Relaxed point defects in Cu2HgSnSeS3 (Cm)

Each is one defect in a periodic cell, named by the atoms that it adds and removes. Nearby atoms may have rearranged, and its site needn't be the most stable one. Unless it was free, the lattice is the bulk crystal's, which may come from another functional.

Hg in place of one Se atom (Cu12Hg7S18Se5Sn6, charge +1, atomic moments summing to 0.8 μB), loosely relaxed in r2SCAN:
48
Lattice="3.9602 -7.9959 -5.54 4.0336 -7.9959 5.5364 -7.9938 -7.9959 0.0035" pbc="T T T"
S 1.9 -9.904 -4.461
S -2.089 -13.899 -4.403
Hg -1.666 -15.978 -3.028
Hg 1.995 -11.924 -2.936
Sn 2.055 -8.001 -2.859
Sn -2.022 -11.978 -2.839
S 0.136 -15.976 -1.269
S -3.951 -12 -1.311
S 4.043 -11.966 -1.329
S 0.103 -8.003 -1.27
Se -0.057 -19.949 -1.226
Se 3.956 -15.974 -1.241
Se -0.052 -11.986 -1.229
Se -4.014 -7.999 -1.233
Se -0.055 -3.989 -1.229
Hg -3.703 -16 -0.957
Cu -0.041 -22.066 -0.001
Cu 3.952 -18.108 -0.045
Cu 0.017 -17.854 0.01
Cu 0.029 -14.09 -0.003
Cu 3.939 -13.845 -0.037
Cu -4.03 -10.124 0.003
Cu -0.015 -9.879 -0.002
Cu -0.023 -6.128 -0.02
Cu -4.015 -5.915 0.036
Cu -0.04 -1.888 0.003
Cu -3.934 -13.611 0.262
Cu 4.049 -10.391 0.273
S 1.984 -18.085 1.144
S 5.929 -14.084 1.061
S -6.046 -10.083 1.136
S 1.989 -10.09 1.144
S -2.022 -9.914 1.137
S -2.007 -6.075 1.148
S 1.988 -5.919 1.128
S -1.961 -17.917 1.197
S -1.949 -14.073 1.19
S 1.981 -13.914 1.159
Hg 6.032 -12.125 2.643
Sn -1.986 -15.995 2.734
Hg 2.171 -16.009 2.685
Hg -1.908 -11.953 2.711
Sn 1.994 -12.019 2.705
Sn -1.948 -7.992 2.662
Hg 2.118 -8.013 2.698
Sn 2.013 -4 2.693
S -3.876 -15.973 4.28
S 0.111 -12.024 4.268

Hg in place of one Se atom (Cu12Hg7S18Se5Sn6, charge -1, atomic moments summing to 0.7 μB), relaxed in r2SCAN:
48
Lattice="3.9602 -7.9959 -5.54 4.0336 -7.9959 5.5364 -7.9938 -7.9959 0.0035" pbc="T T T"
S 1.917 -9.926 -4.553
S -2.059 -13.88 -4.423
Hg 1.986 -11.896 -2.982
Sn -2.015 -11.984 -2.9
Sn 2.343 -8.029 -2.918
Hg 2.031 -4.267 -2.882
Hg -1.74 -8.035 -2.813
Hg -2.406 -15.976 -2.737
S 0.011 -15.984 -1.386
Se -0.065 -19.937 -1.261
Se 3.925 -15.973 -1.295
S -3.917 -11.958 -1.328
Se -0.053 -11.974 -1.257
S 4.021 -11.945 -1.344
Se -3.981 -7.975 -1.278
S 0.229 -8.006 -1.311
Se -0.041 -4.02 -1.253
Hg 3.992 -8.007 -0.372
Cu 3.937 -18.092 -0.055
Cu 0.017 -14.133 -0.075
Cu 3.92 -13.844 -0.054
Cu 0.012 -22.063 -0.05
Cu 0.018 -17.812 -0.044
Cu -3.991 -10.078 -0.006
Cu 0.062 -9.854 -0.002
Cu 0.047 -6.158 -0.015
Cu -4.011 -5.924 0.041
Cu 0.022 -1.903 -0.036
Cu -3.907 -13.483 0.307
Cu 4.1 -10.514 0.369
S 5.942 -14.104 0.972
S 1.977 -18.053 1.117
S 1.962 -13.965 1.124
S -5.987 -10.064 1.089
S -1.98 -9.883 1.11
S -1.976 -6.076 1.118
S -1.903 -14.012 1.208
S 2 -10.174 1.208
S 2.007 -5.862 1.182
S -1.888 -17.989 1.251
Sn -1.949 -15.993 2.684
Sn 1.979 -12.106 2.714
Sn -6.01 -11.909 2.674
Hg -1.895 -11.879 2.709
Sn -2.044 -7.973 2.661
Hg 2.11 -8.01 2.687
S -3.842 -15.979 4.236
S 0.105 -12.029 4.277

Hg in place of one Sn atom (Cu12Hg7S18Se6Sn5, charge -2), loosely relaxed in r2SCAN:
48
Lattice="3.9602 -7.9959 -5.54 4.0336 -7.9959 5.5364 -7.9938 -7.9959 0.0035" pbc="T T T"
S -2.067 -13.943 -4.404
S 1.965 -9.946 -4.36
Hg 2.067 -12.195 -2.94
Sn -2.024 -12.038 -2.854
Sn 1.968 -8.015 -2.885
Hg -1.804 -16.013 -2.776
S -3.931 -12.025 -1.303
Se -0.026 -12.005 -1.271
S 4.057 -11.975 -1.29
Se -4.079 -7.994 -1.258
S 0.086 -7.977 -1.323
Se 3.934 -7.981 -1.271
Se -0.066 -3.948 -1.271
Se -0.066 -19.985 -1.244
S 0.038 -15.989 -1.157
Se 3.945 -15.98 -1.132
Cu -0.01 -22.115 -0.007
Cu 4.011 -18.101 0.022
Cu -0.008 -17.896 0.043
Cu -0.042 -14.088 0.045
Cu -4.015 -13.902 0.022
Cu 3.975 -13.864 0.004
Cu -4.03 -10.133 -0.011
Cu 3.97 -10.091 -0.005
Cu 0.018 -9.882 -0.044
Cu 0.011 -6.094 -0.033
Cu -4.032 -5.871 -0.014
Cu -0.001 -1.866 0.024
S -2.011 -9.967 0.989
S -2.016 -6.052 0.987
S 1.984 -18.117 1.149
S 5.981 -14.082 1.135
S 1.961 -13.884 1.147
S -6.011 -10.077 1.147
S 1.974 -10.059 1.126
S 1.967 -5.919 1.141
S -2.051 -17.927 1.155
S -2.053 -14.06 1.189
Hg -1.929 -11.83 2.604
Hg -1.914 -20.022 2.673
Sn -2.02 -15.994 2.663
Hg 2.076 -16.006 2.661
Sn 1.959 -11.967 2.678
Hg -1.999 -8.02 2.655
Sn 1.984 -4.003 2.677
Hg 1.946 -8.01 2.767
S -3.891 -15.994 4.232
S 0.065 -11.968 4.234

Sn in place of one S atom (Cu12Hg6S17Se6Sn7, charge -2), loosely relaxed in r2SCAN:
48
Lattice="3.9602 -7.9959 -5.54 4.0336 -7.9959 5.5364 -7.9938 -7.9959 0.0035" pbc="T T T"
Sn -2.029 -13.969 -4.853
S 1.936 -9.904 -4.375
Hg -1.922 -15.712 -2.902
Sn -2.119 -12.094 -2.907
Sn 1.881 -15.975 -2.796
Hg -5.822 -12.046 -2.769
Hg 1.9 -11.995 -2.8
Sn 1.98 -8.005 -2.816
Se 3.939 -15.984 -1.276
S 4.034 -12.007 -1.329
Se -4 -8.002 -1.299
S 0.062 -7.989 -1.283
Se -0.052 -4.012 -1.267
Se -0.154 -20.07 -1.21
S 0.082 -16.075 -1.166
Se -0.144 -11.952 -1.175
S -3.914 -11.89 -1.154
Se 3.909 -7.966 -1.17
Cu -0.349 -22.228 -0.083
Cu 4.059 -10.131 -0.053
Cu -3.648 -5.839 -0.121
Cu 4.006 -18.089 0.004
Cu -0.05 -14.111 -0.022
Cu 3.898 -13.884 -0.036
Cu -3.959 -13.833 0.027
Cu -0.088 -9.848 0.04
Cu 0.092 -6.115 -0.002
Cu -0.045 -1.926 0.004
Cu 0.029 -17.98 0.098
Cu -4.052 -10.019 0.122
S 1.992 -10.094 0.993
S 1.921 -13.891 1.131
S -2.017 -17.952 1.168
S 2.038 -18.035 1.169
S -2.009 -14.078 1.187
S 5.814 -14.087 1.186
S -6.09 -10.054 1.151
S -2.05 -9.902 1.221
S -1.856 -6.083 1.177
S 2.031 -5.905 1.161
Hg 2.134 -15.993 2.603
Sn 2.05 -11.935 2.59
Hg 2.022 -8.075 2.551
Sn 1.964 -3.941 2.632
Sn -2.023 -16.024 2.69
Hg -1.937 -12.017 2.799
S 0.222 -11.943 4.201
S 3.997 -8.081 4.167

Sn in place of one S atom (Cu12Hg6S17Se6Sn7, charge -1, atomic moments summing to 0.6 μB), loosely relaxed in r2SCAN:
48
Lattice="3.9602 -7.9959 -5.54 4.0336 -7.9959 5.5364 -7.9938 -7.9959 0.0035" pbc="T T T"
Sn -2.071 -14.002 -4.891
S 1.927 -9.903 -4.362
Hg -1.85 -15.713 -2.919
Sn -2.046 -12.08 -2.884
Sn 1.878 -15.985 -2.789
Hg -5.843 -12.012 -2.762
Hg 1.922 -11.981 -2.785
Sn 1.981 -8.005 -2.804
Se -0.158 -20.003 -1.254
S 4.032 -11.995 -1.304
Se -4.007 -8.046 -1.296
S 0.072 -7.978 -1.251
S 0.073 -16.072 -1.157
Se 3.919 -15.978 -1.243
S -3.893 -11.928 -1.196
Se -0.111 -11.949 -1.151
Se 3.948 -7.98 -1.21
Se -0.053 -4 -1.247
Cu -0.419 -22.204 -0.252
Cu -3.622 -5.895 -0.259
Cu 3.987 -18.095 0.036
Cu -0.033 -14.117 -0.006
Cu -3.967 -13.86 0.002
Cu 3.938 -13.868 -0.012
Cu 4.034 -10.103 -0.039
Cu 0.043 -6.09 0.025
Cu -0.038 -1.927 0.047
Cu 0.019 -17.961 0.122
Cu -4.042 -10.077 0.107
Cu -0.064 -9.846 0.059
S 1.941 -13.886 1.144
S 1.999 -10.084 1.062
S 2.022 -5.917 1.141
S 2.02 -18.029 1.198
S -2.026 -17.948 1.173
S -2.015 -14.082 1.172
S 5.868 -14.076 1.196
S -6.066 -10.085 1.163
S -2.047 -9.894 1.21
S -1.926 -6.076 1.191
Hg 2.172 -15.976 2.62
Sn 2.054 -11.949 2.624
Hg 1.964 -8.032 2.581
Sn 1.924 -3.971 2.629
Sn -2.021 -16.016 2.679
Hg -1.947 -12.016 2.742
S 0.184 -11.928 4.201
S 4.004 -8.12 4.16

Sn in place of one Se atom (Cu12Hg6S18Se5Sn7, charge -2), loosely relaxed in r2SCAN:
48
Lattice="3.9602 -7.9959 -5.54 4.0336 -7.9959 5.5364 -7.9938 -7.9959 0.0035" pbc="T T T"
S -2.09 -13.89 -4.461
S 1.919 -9.871 -4.448
Sn -2.047 -12.022 -2.924
Hg 2.038 -11.904 -2.915
Hg -2.275 -16.067 -2.778
Sn 2.083 -7.99 -2.781
Hg 2.055 -4.161 -2.845
S 0.105 -16.003 -1.366
Se -0.125 -19.972 -1.316
Se 4.003 -15.998 -1.298
Se -0.084 -11.98 -1.286
S -3.889 -11.874 -1.316
S 0.003 -7.999 -1.345
Se -0.087 -3.998 -1.28
S 3.977 -12.063 -1.242
Se -4.078 -7.96 -1.248
Sn 3.967 -7.981 -0.834
Cu -0.047 -22.089 -0.052
Cu -0.019 -17.875 -0.064
Cu -0.024 -14.131 -0.073
Cu 3.949 -18.058 0.03
Cu 3.94 -13.942 0.038
Cu -3.962 -13.654 0.031
Cu 0.039 -9.862 -0.019
Cu 0.036 -6.129 -0.031
Cu -0.022 -1.891 -0.034
Cu 4.043 -10.278 0.096
Cu -3.951 -10.059 0.054
Cu -3.995 -5.912 0.05
S -5.994 -10.107 1.028
S 1.941 -18.073 1.114
S 5.941 -14.109 1.077
S 1.927 -13.946 1.115
S 2.008 -10.16 1.122
S -1.976 -6.075 1.139
S 2.029 -5.851 1.093
S -1.946 -17.982 1.205
S -1.972 -14.028 1.155
S -1.969 -9.908 1.153
Hg 2.109 -7.996 2.551
Sn 1.871 -3.95 2.648
Sn -2 -15.996 2.654
Hg 2.062 -16.008 2.661
Hg -1.871 -11.985 2.74
Sn 1.899 -12.044 2.701
Sn -1.983 -7.985 2.676
S -3.903 -15.984 4.205
S 0.088 -11.987 4.371

Sn in place of one Se atom (Cu12Hg6S18Se5Sn7, charge -1, atomic moments summing to 0.6 μB), loosely relaxed in r2SCAN:
48
Lattice="3.9602 -7.9959 -5.54 4.0336 -7.9959 5.5364 -7.9938 -7.9959 0.0035" pbc="T T T"
S -2.069 -13.902 -4.46
S 1.91 -9.886 -4.463
Sn -2.037 -12.027 -2.925
Hg 2.001 -11.925 -2.94
Hg 2.039 -4.178 -2.855
Hg -2.265 -16.061 -2.793
Sn 2.055 -8.008 -2.815
S 0.1 -15.996 -1.366
Se -0.112 -19.977 -1.273
Se 3.959 -15.986 -1.291
Se -0.08 -11.98 -1.274
S 4.011 -12.003 -1.308
S -3.903 -11.943 -1.329
Se -4.056 -7.967 -1.256
S 0.006 -7.99 -1.349
Se -0.078 -3.984 -1.269
Sn 3.973 -7.982 -0.819
Cu -0.001 -17.859 -0.06
Cu -0.017 -14.129 -0.077
Cu -0.037 -22.095 -0.024
Cu 3.959 -18.088 -0.024
Cu 3.937 -13.893 -0.017
Cu -3.959 -10.081 -0.003
Cu 0.027 -9.857 -0.034
Cu 0.014 -6.124 -0.041
Cu -4 -5.904 0.037
Cu -0.018 -1.883 -0.016
Cu -3.961 -13.627 0.165
Cu 4.047 -10.337 0.198
S -5.983 -10.102 1.029
S 1.964 -18.09 1.096
S 5.928 -14.114 1.067
S 1.94 -13.931 1.108
S -1.984 -9.902 1.13
S -1.989 -6.072 1.128
S 1.973 -5.856 1.146
S -1.936 -17.965 1.204
S -1.949 -14.03 1.186
S 1.97 -10.149 1.161
Hg 2.081 -16.032 2.638
Hg 2.09 -7.994 2.621
Sn -2.002 -15.997 2.677
Sn 1.949 -12.058 2.693
Hg -1.916 -11.925 2.726
Sn -1.994 -7.981 2.662
Sn 1.936 -3.924 2.654
S -3.898 -15.983 4.224
S 0.098 -12.009 4.286

Sn in place of one Cu atom (Cu11Hg6S18Se6Sn7, charge +3), loosely relaxed in r2SCAN:
48
Lattice="3.9602 -7.9959 -5.54 4.0336 -7.9959 5.5364 -7.9938 -7.9959 0.0035" pbc="T T T"
S 1.918 -9.937 -4.417
S -1.939 -13.934 -4.281
Hg 2.015 -12.039 -2.882
Sn -2.03 -11.885 -2.789
Sn 1.928 -8.113 -2.808
Hg -1.957 -16.27 -2.711
Se -0.039 -19.823 -1.367
S 0.078 -15.962 -1.271
S -3.934 -12.001 -1.274
S 4.039 -11.973 -1.291
S 0.042 -8.009 -1.282
Se 3.902 -15.985 -1.215
Se -0.05 -11.979 -1.224
Se -4.061 -7.999 -1.218
Se 3.918 -7.961 -1.225
Se -0.072 -4.009 -1.227
Sn 0.008 -22.013 -0.054
Cu 3.978 -18.114 0
Cu 0.004 -14.081 0.009
Cu -3.999 -13.87 0.012
Cu 3.943 -13.857 -0.03
Cu -4.011 -10.119 -0.005
Cu 3.964 -10.092 -0.025
Cu -0.003 -9.886 0.023
Cu -0.021 -6.137 -0.002
Cu -3.974 -5.896 -0.014
Cu -0.041 -1.927 0.027
Cu 0.005 -17.81 0.062
S 1.988 -18.064 1.131
S -2.043 -17.9 1.095
S -2.025 -14.067 1.107
S 1.975 -13.911 1.143
S -6.025 -10.111 1.099
S 1.988 -10.109 1.116
S -2.037 -9.902 1.117
S -2.014 -6.095 1.129
S 1.978 -5.943 1.09
S 5.877 -14.065 1.193
Hg -1.678 -11.982 2.525
Sn -1.911 -15.979 2.606
Hg 1.855 -8.035 2.557
Sn 1.865 -4.043 2.597
Hg 2.077 -15.974 2.673
Sn 2 -12.004 2.679
Sn -2.023 -8.002 2.669
Hg -1.924 -19.8 2.78
S 4.064 -8.106 4.165
S 0.118 -11.991 4.267

Sn in place of one Cu atom (Cu11Hg6S18Se6Sn7, charge +1), loosely relaxed in r2SCAN:
48
Lattice="3.9602 -7.9959 -5.54 4.0336 -7.9959 5.5364 -7.9938 -7.9959 0.0035" pbc="T T T"
S 1.947 -9.842 -4.407
S -1.628 -13.826 -4.255
Hg 1.985 -11.991 -2.936
Hg -1.964 -16.018 -2.82
Sn -1.971 -11.887 -2.813
Sn 1.817 -8.004 -2.79
Se -0.048 -20.024 -1.262
S 0.075 -16.021 -1.286
Se 3.917 -15.958 -1.255
S -3.907 -11.963 -1.309
S 4.021 -11.946 -1.329
Se 3.892 -7.95 -1.281
Se -0.018 -11.95 -1.205
S -0.011 -8.073 -1.193
Se -4.086 -7.979 -1.238
Se -0.093 -4.012 -1.187
Cu -0.064 -14.114 -0.074
Cu 3.739 -13.827 -0.124
Cu -3.776 -5.839 -0.116
Cu 4.009 -18.06 0.012
Cu 0.057 -17.905 -0.003
Cu -3.993 -13.857 -0.046
Cu -4.004 -10.097 0.005
Cu 3.994 -10.074 -0.025
Cu 0.064 -6.142 -0.027
Cu -0.04 -9.924 0.112
Cu 0.005 -1.912 0.052
Sn -0.049 -22.378 0.241
S -1.981 -17.962 1.039
S 2.017 -18.031 1.138
S -2.037 -14.081 1.079
S 1.829 -13.898 1.149
S 2.003 -10.095 1.107
S -1.903 -6.095 1.13
S 2.024 -5.888 1.1
S -5.998 -10.074 1.153
S -2.057 -9.948 1.186
S 5.421 -13.998 1.389
Sn -1.91 -16.036 2.532
Hg 1.933 -7.982 2.56
Hg 2.082 -15.931 2.688
Hg -1.833 -12.084 2.659
Sn 2.02 -11.979 2.665
Sn -2.026 -8.003 2.662
Sn 1.949 -4.013 2.665
Hg -1.931 -19.877 2.759
S 4.112 -8.299 3.926
S 0.134 -11.923 4.235

Sn in place of one Cu atom (Cu11Hg6S18Se6Sn7, charge +2, atomic moments summing to 0.8 μB), loosely relaxed in r2SCAN:
48
Lattice="3.9602 -7.9959 -5.54 4.0336 -7.9959 5.5364 -7.9938 -7.9959 0.0035" pbc="T T T"
S 1.919 -9.917 -4.411
S -1.783 -13.906 -4.22
Hg 2.019 -12.029 -2.89
Sn -2.002 -11.896 -2.788
Sn 1.89 -8.085 -2.8
Hg -1.961 -16.19 -2.749
Se -0.035 -19.78 -1.411
S 0.08 -15.952 -1.274
S -3.92 -11.988 -1.282
S 4.047 -11.983 -1.298
S 0.022 -8.034 -1.25
Se 3.904 -15.983 -1.233
Se -0.028 -11.951 -1.206
Se -4.077 -7.986 -1.228
Se 3.906 -7.971 -1.236
Se -0.081 -4.026 -1.216
Sn -0.004 -22.059 0
Cu 3.981 -18.102 0.001
Cu 0.018 -17.811 0.045
Cu -0.029 -14.071 -0.014
Cu -3.998 -13.87 -0.008
Cu 3.875 -13.866 -0.037
Cu -4.018 -10.105 -0.008
Cu 3.977 -10.105 -0.021
Cu 0.007 -6.147 -0.002
Cu -3.908 -5.873 -0.034
Cu -0.044 -1.933 0.023
Cu -0.01 -9.889 0.061
S 1.992 -18.063 1.134
S -2.016 -17.942 1.081
S -2.035 -14.088 1.104
S 1.917 -13.913 1.149
S -6.035 -10.082 1.096
S 1.996 -10.109 1.121
S -2.046 -9.902 1.126
S -1.969 -6.096 1.135
S 1.992 -5.92 1.095
S 5.701 -14.062 1.292
Hg -1.731 -12.012 2.549
Sn -1.921 -16.024 2.585
Hg 1.902 -8.013 2.57
Sn 1.891 -4.012 2.602
Hg 2.074 -15.975 2.679
Sn 2.005 -12 2.676
Sn -2.022 -8.003 2.67
Hg -1.925 -19.857 2.772
S 4.08 -8.213 4.056
S 0.119 -11.974 4.252

Sn in place of one Hg atom (Cu12Hg5S18Se6Sn7, charge +2), loosely relaxed in r2SCAN:
48
Lattice="3.9602 -7.9959 -5.54 4.0336 -7.9959 5.5364 -7.9938 -7.9959 0.0035" pbc="T T T"
S 1.93 -9.927 -4.429
S -2.063 -13.979 -4.337
Sn -1.957 -16.002 -2.867
Hg 2.04 -12.01 -2.886
Sn 1.895 -8.002 -2.938
Sn -2.076 -11.926 -2.804
S 0.021 -15.978 -1.338
S -3.974 -11.982 -1.259
S 4.052 -11.986 -1.302
Se -4.068 -7.99 -1.251
S 0.087 -8.011 -1.291
Se 3.975 -7.986 -1.307
Se -0.028 -19.972 -1.227
Se 3.899 -15.978 -1.225
Se -0.055 -11.994 -1.246
Se -0.062 -3.996 -1.24
Cu 0.014 -22.097 0.001
Cu 3.974 -18.118 -0.018
Cu -0.018 -17.853 0.001
Cu 0.002 -14.114 0.003
Cu -4.004 -13.885 0.026
Cu 3.997 -13.863 -0.004
Cu -4.048 -10.082 0.02
Cu 3.976 -10.12 0.01
Cu -0.017 -9.902 0.002
Cu -0.016 -6.127 -0.019
Cu -4.022 -5.908 0.014
Cu -0.007 -1.897 0.001
S 1.972 -18.081 1.114
S -2.028 -17.902 1.128
S -2.015 -14.101 1.13
S 5.986 -14.065 1.11
S 1.985 -13.911 1.125
S 1.972 -10.079 1.122
S -2.035 -9.931 1.119
S -2.022 -6.085 1.112
S 1.967 -5.921 1.112
S -6.034 -10.023 1.199
Sn -1.956 -8.005 2.606
Hg -1.942 -19.985 2.663
Sn -2.012 -16.003 2.677
Hg 2.077 -15.982 2.678
Hg -1.892 -12.028 2.651
Sn 1.979 -11.995 2.674
Hg 2.063 -8.028 2.693
Sn 2.006 -4.08 2.726
S -3.894 -15.989 4.249
S 0.091 -12.01 4.253

Hg in place of one Cu atom (Cu23Hg13S36Se12Sn12, charge +1), relaxed in r2SCAN:
96
Lattice="-12.0275 0 -5.5329 -0.0734 7.9959 -11.0764 -0.0734 -7.9959 -11.0764" pbc="T T T"
Hg -10.133 -0.148 -24.94
S -8.077 -0.001 -23.423
Se -4.236 0.004 -23.379
Cu -8.178 1.888 -22.165
Cu -8.113 -1.882 -22.131
S -6.135 -2.099 -21.001
S -10.151 -1.898 -21.04
S -10.17 1.901 -21.019
S -6.205 2.087 -20.999
Hg -9.961 -4.004 -19.578
Sn -10.168 -0.005 -19.477
Hg -6.128 -0.012 -19.494
Hg -10.108 3.98 -19.492
Sn -2.207 -0.05 -19.435
S -8.026 -4.001 -17.902
S -12.057 0.021 -17.921
Se -8.201 -0.001 -17.851
S -4.097 -0.008 -17.9
S -8.073 3.999 -17.915
Se -4.171 -3.998 -17.839
Se -0.216 0.017 -17.84
Se -4.225 3.992 -17.833
Hg -12.094 -6.062 -16.673
Cu -8.002 -5.875 -16.604
Cu -8.105 -2.11 -16.631
Cu -0.131 -2.11 -16.638
Cu -4.137 -1.886 -16.624
Cu -12.094 1.877 -16.613
Cu -4.14 1.877 -16.626
Cu -8.121 2.116 -16.634
Cu -0.141 2.122 -16.605
Cu -8.115 5.881 -16.637
Cu -12.077 -1.792 -16.548
S -6.046 -6.092 -15.458
S -10.091 -2.081 -15.462
S -2.137 -2.082 -15.5
S -6.123 -1.915 -15.471
S -6.136 1.901 -15.482
S -10.107 2.078 -15.474
S -2.143 2.082 -15.481
S -10.109 5.873 -15.478
S -6.125 6.082 -15.477
S -9.9 -5.929 -15.319
Hg -6.082 -3.999 -13.962
Sn -2.179 -3.986 -13.969
Hg -2.074 -0.006 -13.961
Hg -6.066 3.983 -13.962
Sn -10.097 -3.952 -13.879
Hg -10.045 0.014 -13.929
Sn -6.128 -0.003 -13.934
Sn -10.117 3.971 -13.92
Sn -2.143 3.987 -13.942
Se -0.106 -3.764 -12.46
S -12.008 -4.005 -12.358
S -4.031 -3.992 -12.373
S -8.003 -0.008 -12.362
S -12.009 3.998 -12.368
S -4.026 3.998 -12.382
Se -8.126 -3.988 -12.286
Se -4.151 0.007 -12.316
Se -8.139 4.006 -12.303
Se -0.163 3.97 -12.326
Cu -4.174 -5.865 -11.096
Cu -12.048 -2.118 -11.079
Cu -4.069 -2.106 -11.097
Cu -8.024 -1.884 -11.063
Cu -8.026 1.882 -11.087
Cu -12.026 2.116 -11.081
Cu -4.054 2.12 -11.09
Cu -4.084 5.874 -11.096
Cu -0.096 6.035 -11.033
S -10.043 -1.93 -9.952
S -10.044 1.893 -9.956
S -6.048 -2.081 -9.924
S -2.077 -1.887 -9.938
S -2.07 1.906 -9.948
S -6.05 2.082 -9.936
S -2.099 6.069 -9.93
S -2.282 -6.063 -9.804
Sn -6.11 -3.996 -8.392
Sn -10.038 -0.029 -8.426
Hg -6.011 0.004 -8.406
Sn -2.091 0.017 -8.386
Sn -6.063 3.985 -8.39
Hg -2.022 3.964 -8.406
Hg -2.049 -3.882 -8.335
S -12.003 -0.22 -6.967
Se -8.103 0.01 -6.766
S -3.973 0.003 -6.824
Se -0.109 0.001 -6.768
Cu -4.058 -1.886 -5.553
Cu -3.99 1.883 -5.535
S -2.042 -2.121 -4.437
S -1.998 2.09 -4.407
Hg -2.116 -0.029 -2.968
Sn -6.066 -0.014 -2.853

Cu in place of one Hg atom (Cu25Hg11S36Se12Sn12, charge -1), relaxed in r2SCAN:
96
Lattice="-12.0275 0 -5.5329 -0.0734 7.9959 -11.0764 -0.0734 -7.9959 -11.0764" pbc="T T T"
Cu -10.075 -0.003 -25.06
Sn -6.303 -0.003 -24.977
S -8.289 -0.017 -23.574
Se -12.017 0.005 -23.529
Se -4.285 0.009 -23.381
Cu -12.101 -2.04 -22.207
Cu -8.175 -1.843 -22.2
Cu -8.172 1.813 -22.221
Cu -12.094 2.049 -22.212
S -6.184 -2.084 -21.017
S -10.141 -1.905 -20.989
S -10.135 1.902 -20.997
S -6.189 2.077 -21.019
Hg -10.112 -3.996 -19.469
Hg -6.056 -0.004 -19.472
Hg -10.109 3.983 -19.47
Sn -10.149 0.002 -19.44
Sn -2.08 0.001 -19.432
S -8.068 -4.04 -17.875
Se -4.2 -3.992 -17.851
S -12.041 0.001 -17.885
S -4.008 0.001 -17.897
S -8.066 4.04 -17.875
Se -4.198 4.006 -17.854
Se -8.164 0.014 -17.821
Cu -8.101 -2.131 -16.621
Cu -12.088 -1.899 -16.611
Cu -4.058 -1.883 -16.601
Cu -12.076 1.905 -16.616
Cu -4.053 1.891 -16.61
Cu -8.089 2.146 -16.591
Cu -8.154 5.931 -16.561
Cu -12.048 -6.165 -16.528
Cu -8.155 -5.926 -16.549
Cu -12.049 6.166 -16.519
S -6.119 -6.105 -15.468
S -10.098 -2.133 -15.463
S -2.061 -2.084 -15.479
S -6.09 -1.913 -15.479
S -6.078 1.913 -15.475
S -10.095 2.133 -15.455
S -2.054 2.088 -15.481
S -6.12 6.101 -15.47
S -10.098 -6.107 -15.329
S -10.092 6.108 -15.332
Sn -10.134 -4.09 -13.951
Hg -6.088 -4.017 -13.954
Hg -10.077 -0.005 -13.996
Hg -2.06 0.001 -13.953
Sn -10.13 4.093 -13.95
Sn -2.115 -4 -13.927
Sn -6.131 -0.002 -13.938
Hg -6.082 4.012 -13.949
Sn -2.113 3.999 -13.925
S -12.012 -4.01 -12.372
S -4.023 -4 -12.381
S -8.03 -0.002 -12.385
S -12.009 4.016 -12.37
S -4.019 4.004 -12.375
Se -8.165 -4.011 -12.31
Se -0.153 -4.036 -12.277
Se -4.151 0.013 -12.312
Se -8.16 4.011 -12.309
Se -0.15 4.048 -12.277
Cu -4.094 -5.877 -11.066
Cu -4.091 -2.114 -11.1
Cu -8.097 -1.887 -11.097
Cu -8.095 1.886 -11.101
Cu -4.066 2.13 -11.069
Cu -4.098 5.89 -11.075
S -2.087 -6.105 -9.937
S -6.091 -2.101 -9.946
S -10.09 -1.916 -9.934
S -2.084 -1.915 -9.944
S -10.089 1.913 -9.938
S -2.064 1.917 -9.938
S -6.086 2.098 -9.946
S -2.09 6.106 -9.932
Sn -6.121 -4.007 -8.387
Hg -2.026 -4.022 -8.417
Sn -10.114 -0.002 -8.395
Hg -6.05 -0.009 -8.433
Sn -2.103 -0.002 -8.406
Sn -6.122 3.999 -8.385
Hg -2.025 4.021 -8.412
S -11.998 -0.002 -6.83
Se -8.126 0.007 -6.789
S -3.998 0.001 -6.849
Se -0.123 0.003 -6.791
Cu -0.059 -2.115 -5.567
Cu -4.054 1.881 -5.552
Cu -0.056 2.12 -5.564
Cu -4.049 -1.871 -5.542
S -2.05 -2.089 -4.403
S -2.052 2.089 -4.405
Hg -2.049 -0.002 -2.857
